Relaxed structures from a DFT study of the Σ9 (771)/(-5-57)[1-10] asymmetric tilt grain boundary in diamond-cubic Ge

They can include metastable forms and reference structures, such as a clean host or a free molecule. Learned potentials proposed many of the starting structures, and made any amorphous part.

One form of the boundary (Ge118), relaxed in r2SCAN:
118
Lattice="4.014 0 0 -2.007 19.9694 0 0.2426 -0.2704 34.1304" pbc="T T T"
Ge 0.002 9.277 0.107
Ge 2.006 5.002 0.65
Ge 0 3.583 0.768
Ge 1.991 17.983 1.13
Ge -0.008 19.375 1.056
Ge 0.003 13.737 1.475
Ge 2.017 12.345 1.685
Ge 0.016 8.051 2.265
Ge 2.029 6.629 2.492
Ge 0.017 2.378 2.93
Ge 2.012 0.946 2.982
Ge 1.944 16.744 3.226
Ge -0.07 15.378 3.271
Ge 2.024 11.144 3.826
Ge 0.04 9.755 4.017
Ge 2.108 5.417 4.667
Ge 0.087 3.989 4.834
Ge -0.045 19.584 5.045
Ge 1.942 18.189 5.214
Ge -0.139 14.224 5.38
Ge 1.859 12.84 5.561
Ge 0.256 8.602 6.153
Ge 2.251 7.183 6.379
Ge 2.054 1.171 6.893
Ge 0.059 2.6 6.895
Ge 1.854 16.98 7.404
Ge -0.197 15.549 7.451
Ge 1.492 12.274 7.907
Ge 0.547 9.986 8.193
Ge 2.326 6.797 8.811
Ge -0.428 13.442 8.807
Ge 2.057 0.067 9.108
Ge 0.145 3.354 9.27
Ge 2.037 18.608 9.287
Ge 2.489 9.19 9.391
Ge 0.288 5.756 9.727
Ge 2.136 2.284 10.24
Ge -0.007 13.484 11.23
Ge 2.079 17.354 11.428
Ge 2.209 9.8 11.743
Ge 0.071 15.915 11.826
Ge 0.177 6.206 12.151
Ge 2.038 12.305 12.158
Ge 2.133 2.629 12.668
Ge 0.195 8.682 12.687
Ge 2.175 5.119 13.111
Ge 2.106 18.982 13.424
Ge 0.123 1.538 13.606
Ge 0.09 15.835 14.259
Ge 2.064 12.446 14.636
Ge 0.099 18.216 14.634
Ge 0.172 8.967 15.135
Ge 2.096 14.829 15.214
Ge 2.166 5.498 15.544
Ge 0.068 11.391 15.593
Ge 0.134 2.006 16.055
Ge 2.18 7.913 16.092
Ge 0.156 4.449 16.488
Ge 0.11 18.631 17.011
Ge 2.14 1.068 17.12
Ge 2.094 15.25 17.642
Ge 0.069 11.786 18.038
Ge 2.115 17.693 18.075
Ge 2.181 8.308 18.538
Ge 0.084 14.201 18.586
Ge 0.154 4.87 18.916
Ge 2.078 10.732 18.995
Ge 2.15 1.483 19.496
Ge 0.185 7.253 19.495
Ge 2.16 3.864 19.872
Ge 2.126 18.161 20.524
Ge 0.144 0.717 20.706
Ge 0.074 14.58 21.019
Ge 2.054 11.017 21.444
Ge 0.116 17.07 21.462
Ge 0.212 7.394 21.973
Ge 2.073 13.493 21.979
Ge 2.179 3.784 22.305
Ge 0.04 9.899 22.387
Ge 0.171 2.345 22.702
Ge 2.257 6.216 22.901
Ge 0.113 17.415 23.891
Ge 1.962 13.944 24.403
Ge -0.239 10.509 24.74
Ge 0.213 1.091 24.843
Ge 2.105 16.345 24.861
Ge 0.193 19.632 25.023
Ge 2.678 6.257 25.323
Ge -0.076 12.902 25.319
Ge 1.703 9.713 25.937
Ge 0.758 7.425 26.223
Ge 0.396 2.719 26.727
Ge 2.447 4.15 26.68
Ge 2.191 17.099 27.235
Ge 0.195 18.528 27.237
Ge -0.001 12.516 27.752
Ge 1.994 11.098 27.977
Ge 0.391 6.859 28.569
Ge 2.388 5.475 28.751
Ge 0.307 1.51 28.917
Ge 2.295 0.116 29.086
Ge 2.163 15.71 29.296
Ge 0.142 14.282 29.464
Ge 2.21 9.944 30.113
Ge 0.225 8.555 30.304
Ge 0.306 2.955 30.905
Ge 2.32 4.321 30.859
Ge 0.238 18.753 31.148
Ge 2.232 17.321 31.2
Ge 0.22 13.07 31.638
Ge 2.234 11.648 31.866
Ge 0.232 7.354 32.445
Ge 2.247 5.962 32.655
Ge 0.258 1.716 33.001
Ge 2.257 0.324 33.074
Ge 2.25 16.116 33.362
Ge 0.243 14.698 33.48
Ge 2.248 10.422 34.023

One form of the boundary (Ge110), relaxed in r2SCAN:
110
Lattice="4.014 0 0 -2.007 19.9694 0 1.5398 2.3452 31.6328" pbc="T T T"
Ge 2.001 7.971 0.167
Ge -0.003 6.574 0.289
Ge 2.01 2.279 0.701
Ge -0.002 0.851 0.859
Ge -0.016 16.44 1.419
Ge 1.988 15.02 1.568
Ge 0.016 10.852 2.037
Ge 2.038 9.444 2.176
Ge 0.007 5.372 2.427
Ge 2.007 3.98 2.48
Ge 1.993 19.527 2.908
Ge -0.028 18.143 3.176
Ge 1.94 13.871 3.77
Ge -0.057 12.432 3.958
Ge 2.106 8.223 4.358
Ge 4.006 1.316 4.526
Ge 2.025 2.677 4.507
Ge 0.132 6.793 4.461
Ge -0.153 17.035 5.373
Ge 1.863 15.627 5.524
Ge -0.059 11.202 6.157
Ge 1.963 9.745 6.338
Ge 0.33 5.372 6.524
Ge 2.42 3.924 6.58
Ge 1.694 20.261 6.64
Ge -0.303 18.913 6.96
Ge 1.842 14.463 7.663
Ge -0.156 13.02 7.84
Ge 3.378 2.173 8.197
Ge 1.958 8.27 8.403
Ge -0.032 6.789 8.498
Ge -0.389 19.124 9.376
Ge 1.447 1.619 9.516
Ge 1.739 15.756 9.807
Ge -0.211 12.565 10.256
Ge 1.641 18.145 10.298
Ge 1.853 9.178 10.712
Ge 3.856 5.858 10.906
Ge -0.261 14.906 10.896
Ge 1.799 11.557 11.177
Ge -0.162 8.187 11.711
Ge 1.705 2.287 11.842
Ge 1.829 4.777 11.927
Ge 1.729 18.743 12.68
Ge 3.726 1.25 12.863
Ge -0.251 15.398 13.264
Ge 1.781 11.972 13.624
Ge -0.274 17.798 13.742
Ge 3.821 8.561 14.11
Ge 1.756 14.374 14.189
Ge 1.815 5.133 14.428
Ge -0.225 10.96 14.602
Ge 1.812 7.526 15.032
Ge 3.775 1.657 15.282
Ge 3.817 4.11 15.459
Ge -0.27 18.204 16.174
Ge -0.228 20.658 16.351
Ge 1.735 14.788 16.601
Ge 3.772 11.355 17.031
Ge 1.732 17.182 17.205
Ge 1.791 7.941 17.443
Ge -0.275 13.753 17.522
Ge 3.82 4.517 17.891
Ge 1.765 10.343 18.009
Ge 3.798 6.916 18.369
Ge -0.179 21.064 18.77
Ge 1.818 3.572 18.953
Ge 1.718 17.537 19.706
Ge 1.842 20.027 19.791
Ge 3.709 14.128 19.921
Ge 1.748 10.757 20.456
Ge 3.808 7.409 20.737
Ge -0.309 16.456 20.726
Ge 1.694 13.137 20.921
Ge 1.906 4.169 21.335
Ge 3.758 9.749 21.377
Ge 1.808 6.559 21.826
Ge 2.1 20.695 22.116
Ge 3.936 3.191 22.257
Ge 3.579 15.525 23.134
Ge 1.589 14.044 23.23
Ge 0.169 20.142 23.436
Ge 3.703 9.294 23.793
Ge 1.705 7.852 23.97
Ge 3.85 3.402 24.672
Ge 1.853 2.054 24.993
Ge 3.217 16.942 25.108
Ge 1.127 18.39 25.052
Ge 1.584 12.57 25.295
Ge 3.606 11.113 25.476
Ge 1.684 6.688 26.109
Ge 3.7 5.279 26.26
Ge 1.522 19.638 27.125
Ge -0.459 20.999 27.106
Ge 3.414 15.522 27.172
Ge 1.441 14.091 27.275
Ge 3.604 9.883 27.675
Ge 1.607 8.444 27.862
Ge 3.575 4.171 28.457
Ge 1.554 2.787 28.724
Ge 3.539 16.943 29.206
Ge 1.54 18.334 29.152
Ge 1.509 12.871 29.457
Ge 3.531 11.462 29.595
Ge 1.559 7.295 30.065
Ge 3.562 5.874 30.213
Ge 3.548 21.464 30.773
Ge 1.536 20.035 30.932
Ge 3.55 15.74 31.343
Ge 1.546 14.344 31.466
